Relaxed crystal structures

KBiS2 (R-3m), relaxed in HSEsol:
{"group": "R-3m", "cell": {"a": 4.071, "c": 21.986}, "sites": [["K", "3a", 0, 0, 0], ["Bi", "3b", 0, 0, 0.5], ["S", "6c", 0, 0, 0.2375]]}

KTaS3 (Cmc21), relaxed in HSEsol:
{"group": "Cmc2_1", "cell": {"a": 6.958, "b": 12.433, "c": 6.269}, "sites": [["K", "4a", 0, 0.1933, 0], ["Ta", "4a", 0, 0.4524, 0.408], ["S", "4a", 0, 0.2804, 0.4949], ["S", "8b", 0.2362, 0.4659, 0.1233]]}

KAu3S2 (P-3m1), relaxed in HSEsol:
{"group": "P-3m1", "cell": {"a": 6.066, "c": 5.061}, "sites": [["K", "1b", 0, 0, 0.5], ["Au", "3e", 0.5, 0, 0], ["S", "2d", "1/3", "2/3", 0.3001]]}

KCu3S2 (P-3m1), relaxed in HSEsol:
{"group": "P-3m1", "cell": {"a": 5.226, "c": 5.939}, "sites": [["K", "1b", 0, 0, 0.5], ["Cu", "3e", 0.5, 0, 0], ["S", "2d", "1/3", "2/3", 0.259]]}

KAu3S2 (P63mc), relaxed in HSEsol:
{"group": "P6_3mc", "cell": {"a": 6.286, "c": 9.774}, "sites": [["K", "2b", "1/3", "2/3", 0.222], ["Au", "6c", 0.8334, 0.1666, 0.0324], ["S", "2a", 0, 0, 0.8871], ["S", "2b", "1/3", "2/3", 0.6789]]}

KAu5S4 (I4/m), relaxed in HSEsol:
{"group": "I4/m", "cell": {"a": 8.708, "c": 7.154}, "sites": [["K", "2b", 0, 0, 0.5], ["Au", "2a", 0, 0, 0], ["Au", "8f", 0.25, 0.25, 0.25], ["S", "8h", 0.2584, 0.0864, 0]]}

KAu3S2 (R-3m), relaxed in HSEsol:
{"group": "R-3m", "cell": {"a": 6.018, "c": 18.22}, "sites": [["K", "3b", 0, 0, 0.5], ["Au", "9e", 0.5, 0, 0], ["S", "6c", 0, 0, 0.2489]]}

KAu3S2 (R-3m), relaxed in HSEsol:
{"group": "R-3m", "cell": {"a": 6.107, "c": 18.09}, "sites": [["K", "3b", 0, 0, 0.5], ["Au", "9e", 0.5, 0, 0], ["S", "6c", 0, 0, 0.2503]]}

KAuS2 (C2/c), relaxed in HSEsol:
{"group": "C2/c", "cell": {"a": 6.911, "b": 8.092, "c": 7.893, "beta": 89.87}, "sites": [["K", "4e", 0, 0.6167, 0.25], ["Au", "4a", 0, 0, 0], ["S", "8f", 0.9201, 0.2381, 0.1373]]}
